Relaxed structures from a DFT study of MoF6 adsorbed on fluorinated α-Al2O3(0001), with 15.3 bridging F per nm²

They can include metastable forms and reference structures, such as a clean host or a free molecule. Learned potentials proposed many of the starting structures, and made any amorphous part.

The free adsorbate (6 F and 1 Mo atoms), relaxed in r2SCAN+rVV10:
7
pbc="F F F"
Mo 0 0 0
F -0.479 -0.097 1.763
F 0.48 0.097 -1.762
F 0.278 -1.807 -0.025
F 1.743 0.262 0.49
F -1.743 -0.262 -0.487
F -0.278 1.808 0.023

A slab (42 Al, 48 F, 1 Mo and 42 O atoms), relaxed in r2SCAN+rVV10 with the first 28 atoms held:
133
Lattice="12.5758 0 0 -6.2879 10.891 0 0 0 27" pbc="T T F"
F 10.91 0.639 5
F 1.387 1.123 5.001
F 3.873 1.349 5.001
F 6.419 2.195 5.001
F 9.472 2.679 5
F -0.618 2.905 5
F 1.928 3.751 5
F 4.981 4.235 5
F 7.466 4.461 5
F -2.563 5.307 5
F 0.489 5.791 5
F 2.975 6.017 5
F 5.521 6.863 5
F -4.002 7.347 5
F -1.516 7.573 5
F 1.03 8.419 5.001
F 4.082 8.903 5
F 6.568 9.129 5
F -3.462 9.975 5
F -0.409 10.459 5
F 2.077 10.684 5
Al 5.391 1.038 5.824
Al 0.899 2.593 5.824
Al 8.984 4.149 5.824
Al 4.492 5.705 5.824
Al 0.001 7.261 5.824
Al -4.49 8.817 5.824
Al 3.594 10.373 5.824
Al 2.696 0.519 6.152
Al 10.78 2.075 6.152
Al 6.289 3.631 6.152
Al 1.797 5.186 6.151
Al -2.694 6.742 6.151
Al 5.391 8.298 6.151
Al 0.899 9.854 6.152
O 4.28 0.076 7.066
O 6.778 0.556 7.065
O 9.605 0.924 7.065
O -0.212 1.632 7.065
O 2.287 2.112 7.065
O 5.113 2.48 7.065
O 7.873 3.188 7.065
O 10.371 3.668 7.065
O 0.622 4.036 7.065
O 3.382 4.744 7.065
O 5.88 5.224 7.065
O 8.706 5.592 7.065
O -1.11 6.3 7.065
O 1.389 6.78 7.065
O 4.215 7.148 7.065
O 6.975 7.856 7.065
O -3.103 8.335 7.065
O -0.276 8.703 7.065
O 2.483 9.412 7.066
O 4.982 9.891 7.065
O -4.767 10.259 7.066
Al 0.001 0 7.88
Al 8.085 1.556 7.88
Al 3.594 3.112 7.88
Al -0.898 4.668 7.88
Al 7.187 6.224 7.88
Al 2.696 7.779 7.88
Al -1.796 9.335 7.88
Al 5.39 1.037 8.425
Al 0.899 2.593 8.424
Al 8.983 4.15 8.425
Al 4.493 5.705 8.425
Al 0.001 7.261 8.425
Al -4.491 8.816 8.425
Al 3.594 10.373 8.425
O 8.362 0.113 9.241
O 11.188 0.483 9.241
O 1.112 0.961 9.24
O 3.87 1.669 9.241
O 6.697 2.038 9.241
O 9.196 2.516 9.239
O -0.621 3.225 9.24
O 2.206 3.594 9.24
O 4.706 4.072 9.24
O 7.463 4.78 9.24
O -2.285 5.151 9.239
O 0.214 5.629 9.241
O 2.972 6.337 9.239
O 5.799 6.706 9.24
O 8.299 7.185 9.24
O -1.519 7.892 9.241
O 1.307 8.262 9.241
O 3.807 8.741 9.241
O 6.564 9.448 9.239
O -3.183 9.817 9.239
O -0.684 10.296 9.241
Al 2.696 0.517 10.159
Al 10.779 2.075 10.159
Al 6.288 3.63 10.162
Al 1.798 5.187 10.159
Al -2.694 6.742 10.162
Al 5.391 8.299 10.162
Al 0.899 9.854 10.162
Al 0.002 0 10.476
Al 8.085 1.556 10.475
Al 3.593 3.113 10.476
Al -0.898 4.667 10.476
Al 7.187 6.224 10.475
Al 2.696 7.78 10.475
Al -1.795 9.335 10.475
F 7.057 0.401 11.309
F 9.6 1.242 11.308
F -0.484 1.472 11.307
F 2.562 1.956 11.308
F 5.107 2.799 11.31
F 7.599 3.024 11.309
F -1.934 3.513 11.301
F 0.619 4.352 11.308
F 3.112 4.587 11.302
F 6.158 5.069 11.309
F 8.702 5.91 11.309
F -1.383 6.135 11.31
F 1.666 6.624 11.309
F 4.21 7.466 11.309
F 6.701 7.692 11.309
F -2.824 8.18 11.309
F -0.281 9.022 11.309
F 2.21 9.248 11.309
F 5.26 9.737 11.31
F -4.769 10.571 11.302
F -2.281 10.804 11.309
F 0.972 1.103 13.747
F -0.446 3.275 13.746
F 2.145 3.415 13.745
Mo 0.89 2.599 14.797
F -0.358 1.782 15.855
F 2.222 1.927 15.855
F 0.807 4.091 15.851

A slab (42 Al, 48 F, 1 Mo and 42 O atoms), relaxed in r2SCAN+rVV10 with the first 28 atoms held:
133
Lattice="12.5758 0 0 -6.2879 10.891 0 0 0 27" pbc="T T F"
F 10.91 0.639 5
F 1.387 1.123 5.001
F 3.873 1.349 5.001
F 6.419 2.195 5.001
F 9.472 2.679 5
F -0.618 2.905 5
F 1.928 3.751 5
F 4.981 4.235 5
F 7.466 4.461 5
F -2.563 5.307 5
F 0.489 5.791 5
F 2.975 6.017 5
F 5.521 6.863 5
F -4.002 7.347 5
F -1.516 7.573 5
F 1.03 8.419 5.001
F 4.082 8.903 5
F 6.568 9.129 5
F -3.462 9.975 5
F -0.409 10.459 5
F 2.077 10.684 5
Al 5.391 1.038 5.824
Al 0.899 2.593 5.824
Al 8.984 4.149 5.824
Al 4.492 5.705 5.824
Al 0.001 7.261 5.824
Al -4.49 8.817 5.824
Al 3.594 10.373 5.824
Al 2.696 0.519 6.153
Al 10.78 2.075 6.152
Al 6.289 3.631 6.153
Al 1.797 5.186 6.152
Al -2.694 6.742 6.152
Al 5.391 8.298 6.152
Al 0.899 9.854 6.152
O 4.28 0.076 7.066
O 6.778 0.556 7.066
O 9.605 0.924 7.066
O -0.212 1.632 7.066
O 2.287 2.112 7.066
O 5.113 2.48 7.066
O 7.873 3.188 7.066
O 10.371 3.668 7.066
O 0.622 4.035 7.066
O 3.382 4.744 7.066
O 5.88 5.224 7.066
O 8.706 5.591 7.066
O -1.11 6.3 7.066
O 1.389 6.78 7.066
O 4.215 7.147 7.066
O 6.975 7.856 7.066
O -3.103 8.336 7.066
O -0.276 8.703 7.066
O 2.484 9.412 7.066
O 4.982 9.892 7.066
O -4.767 10.259 7.066
Al 0.001 0 7.881
Al 8.085 1.556 7.881
Al 3.594 3.112 7.881
Al -0.898 4.668 7.881
Al 7.187 6.224 7.881
Al 2.696 7.78 7.881
Al -1.796 9.335 7.88
Al 5.39 1.038 8.426
Al 0.899 2.593 8.426
Al 8.983 4.149 8.426
Al 4.493 5.705 8.426
Al 0.001 7.261 8.426
Al -4.49 8.817 8.426
Al 3.594 10.372 8.425
O 8.362 0.113 9.241
O 11.189 0.482 9.242
O 1.113 0.961 9.242
O 3.87 1.669 9.242
O 6.697 2.039 9.242
O 9.197 2.517 9.242
O -0.621 3.224 9.242
O 2.206 3.594 9.242
O 4.705 4.073 9.242
O 7.463 4.78 9.242
O -2.286 5.15 9.241
O 0.214 5.628 9.241
O 2.972 6.336 9.242
O 5.8 6.706 9.241
O 8.3 7.185 9.242
O -1.52 7.892 9.242
O 1.308 8.262 9.241
O 3.808 8.741 9.242
O 6.565 9.448 9.242
O -3.184 9.818 9.242
O -0.684 10.296 9.241
Al 2.696 0.519 10.163
Al 10.78 2.074 10.163
Al 6.289 3.631 10.163
Al 1.797 5.186 10.161
Al -2.694 6.742 10.163
Al 5.391 8.298 10.163
Al 0.899 9.855 10.159
Al 0.001 0 10.476
Al 8.085 1.556 10.476
Al 3.594 3.112 10.476
Al -0.898 4.668 10.476
Al 7.187 6.224 10.476
Al 2.698 7.779 10.477
Al -1.796 9.335 10.475
F 7.054 0.401 11.307
F 9.599 1.242 11.311
F -0.485 1.468 11.311
F 2.565 1.957 11.311
F 5.108 2.799 11.311
F 7.599 3.025 11.311
F -1.926 3.512 11.311
F 0.617 4.355 11.311
F 3.107 4.581 11.311
F 6.158 5.069 11.311
F 8.702 5.91 11.311
F -1.384 6.136 11.309
F 1.663 6.625 11.306
F 4.214 7.463 11.307
F 6.703 7.693 11.31
F -2.823 8.18 11.312
F -0.28 9.02 11.308
F 2.209 9.25 11.308
F 5.26 9.736 11.311
F -4.772 10.578 11.311
F -2.281 10.803 11.311
F 0.013 7.307 13.636
F 2.556 7.807 13.747
F 0.849 9.75 13.889
Mo 1.108 8.189 14.805
F 1.374 6.631 15.725
F -0.333 8.573 15.863
F 2.203 9.063 15.98
